Relaxed structures: Zn0.1875Mg0.8125Se0.625Te0.375/GaSb on GaSb(110)

Each layer is strained to the substrate's lattice, and an alloy is one quasirandom cell.

Bulk Zn0.1875Mg0.8125Se0.625Te0.375, strained in its (110) plane (13 Mg, 10 Se, 6 Te and 3 Zn atoms), relaxed in r2SCAN+rVV10:
32
Lattice="8.6394 0 0 0 12.218 0 0 0 8.5191" pbc="T T T"
Zn 8.615 0.173 1.077
Mg 4.32 0.252 1.079
Te 2.087 4.564 1.09
Se 6.546 4.565 1.104
Te 2.099 10.837 1.11
Te 6.518 10.815 1.122
Mg 4.44 6.077 1.191
Zn 8.54 6.055 1.16
Se 8.595 1.496 3.223
Se 4.356 1.632 3.235
Mg 6.512 3.027 3.182
Se 8.596 7.521 3.173
Mg 2.128 8.969 3.176
Mg 2.125 2.909 3.296
Se 4.353 7.607 3.257
Mg 6.509 9.089 3.309
Mg 4.321 5.912 5.225
Mg 8.638 5.919 5.206
Mg 4.461 0.13 5.326
Zn 8.549 0.091 5.307
Se 2.149 4.491 5.305
Se 6.489 4.496 5.293
Te 2.104 10.833 5.254
Se 6.553 10.823 5.263
Mg 6.513 9.323 7.335
Se 8.587 1.485 7.424
Se 4.365 1.64 7.429
Mg 2.118 2.928 7.354
Te 4.362 7.604 7.414
Mg 2.128 9.188 7.441
Mg 6.521 3.09 7.468
Te 8.591 7.512 7.478

A superlattice of the two layers (32 Ga, 26 Mg, 32 Sb, 20 Se, 12 Te and 6 Zn atoms), relaxed in r2SCAN:
128
Lattice="8.6394 0 0 0 12.218 0 0 0 34.317" pbc="T T T"
Zn 8.548 6.091 1.047
Zn 8.622 0.051 1.127
Te 2.096 4.546 1.11
Se 6.573 4.517 1.076
Te 2.08 10.62 1.091
Te 6.541 10.618 1.11
Mg 4.314 0.028 1.216
Mg 4.472 6.036 1.163
Mg 6.531 2.907 3.142
Se 8.594 7.378 3.205
Mg 2.125 8.784 3.186
Se 8.595 1.353 3.276
Se 4.365 1.507 3.288
Mg 2.117 2.767 3.27
Se 4.364 7.471 3.293
Mg 6.521 8.931 3.333
Mg 4.325 5.772 5.232
Mg 8.635 5.768 5.207
Te 2.109 10.688 5.227
Se 2.152 4.351 5.279
Se 6.489 4.351 5.269
Se 6.549 10.688 5.257
Zn 8.553 12.169 5.342
Mg 4.458 12.207 5.359
Mg 2.119 2.811 7.342
Mg 6.521 9.176 7.318
Se 8.598 1.356 7.435
Se 4.361 1.51 7.442
Mg 6.526 2.943 7.44
Te 4.363 7.465 7.417
Mg 2.125 9.048 7.425
Te 8.596 7.369 7.466
Zn 8.616 0.022 9.584
Mg 4.318 0.115 9.6
Te 2.101 4.423 9.608
Se 6.555 4.417 9.588
Te 2.105 10.689 9.611
Te 6.513 10.671 9.617
Mg 4.461 5.928 9.7
Zn 8.549 5.912 9.667
Se 8.596 1.353 11.717
Mg 6.52 2.887 11.662
Se 8.595 7.372 11.683
Mg 2.128 8.808 11.665
Se 4.361 1.488 11.76
Mg 2.123 2.756 11.807
Se 4.358 7.459 11.769
Mg 6.512 8.941 11.796
Mg 0 5.758 13.702
Mg 4.318 5.762 13.726
Te 2.105 10.66 13.734
Se 6.543 10.667 13.737
Se 2.154 4.341 13.808
Se 6.482 4.349 13.758
Zn 8.555 12.134 13.77
Mg 4.443 12.167 13.826
Mg 6.5 9.217 15.842
Se 8.613 1.354 15.859
Mg 2.139 2.829 15.901
Mg 6.49 2.871 15.885
Te 8.612 7.444 15.918
Te 4.354 7.466 15.923
Se 4.333 1.417 15.973
Mg 2.151 9.102 15.983
Ga 8.631 0.117 18.129
Sb 2.155 4.604 18.085
Sb 6.482 4.598 18.103
Sb 2.161 10.845 18.115
Sb 6.474 10.834 18.082
Ga 4.324 0.123 18.178
Ga 4.323 6.095 18.243
Ga 8.633 6.096 18.253
Sb -0.001 1.7 20.263
Sb 4.315 1.708 20.291
Ga 2.154 3.23 20.312
Ga 6.479 3.219 20.326
Sb 0 7.809 20.265
Sb 4.313 7.805 20.261
Ga 6.476 9.343 20.261
Ga 2.156 9.357 20.29
Ga 4.318 0.143 22.428
Ga 8.637 0.142 22.416
Ga 4.317 6.282 22.432
Ga 8.637 6.282 22.435
Sb 6.477 10.832 22.445
Sb 2.156 4.753 22.461
Sb 6.478 4.753 22.469
Sb 2.158 10.835 22.473
Sb 4.318 1.683 24.589
Sb 8.634 1.68 24.586
Ga 2.154 3.209 24.606
Ga 6.477 3.214 24.621
Sb 4.317 7.79 24.606
Sb 8.634 7.789 24.609
Ga 2.155 9.312 24.63
Ga 6.476 9.316 24.611
Ga 4.318 0.159 26.754
Ga 8.636 0.159 26.761
Sb 2.157 4.729 26.771
Sb 6.477 4.729 26.792
Ga 4.317 6.257 26.762
Ga 8.637 6.258 26.767
Sb 6.476 10.849 26.764
Sb 2.158 10.852 26.774
Sb 4.313 1.67 28.925
Sb 8.637 1.678 28.936
Ga 2.158 3.202 28.929
Sb 4.313 7.789 28.918
Sb 8.638 7.801 28.918
Ga 2.16 9.33 28.934
Ga 6.471 9.32 28.923
Ga 6.471 3.196 28.954
Ga 4.323 0.186 31.116
Ga 8.634 0.17 31.115
Sb 2.154 4.748 31.072
Sb 6.48 4.748 31.103
Ga 4.317 6.281 31.088
Ga 8.635 6.268 31.067
Sb 2.157 10.86 31.095
Sb 6.478 10.863 31.075
Ga 2.148 3.126 33.148
Ga 2.139 9.199 33.141
Ga 6.479 9.22 33.127
Ga 6.499 3.172 33.226
Sb 8.634 1.616 33.332
Sb 4.33 1.672 33.298
Sb 4.322 7.73 33.28
Sb 8.615 7.684 33.282
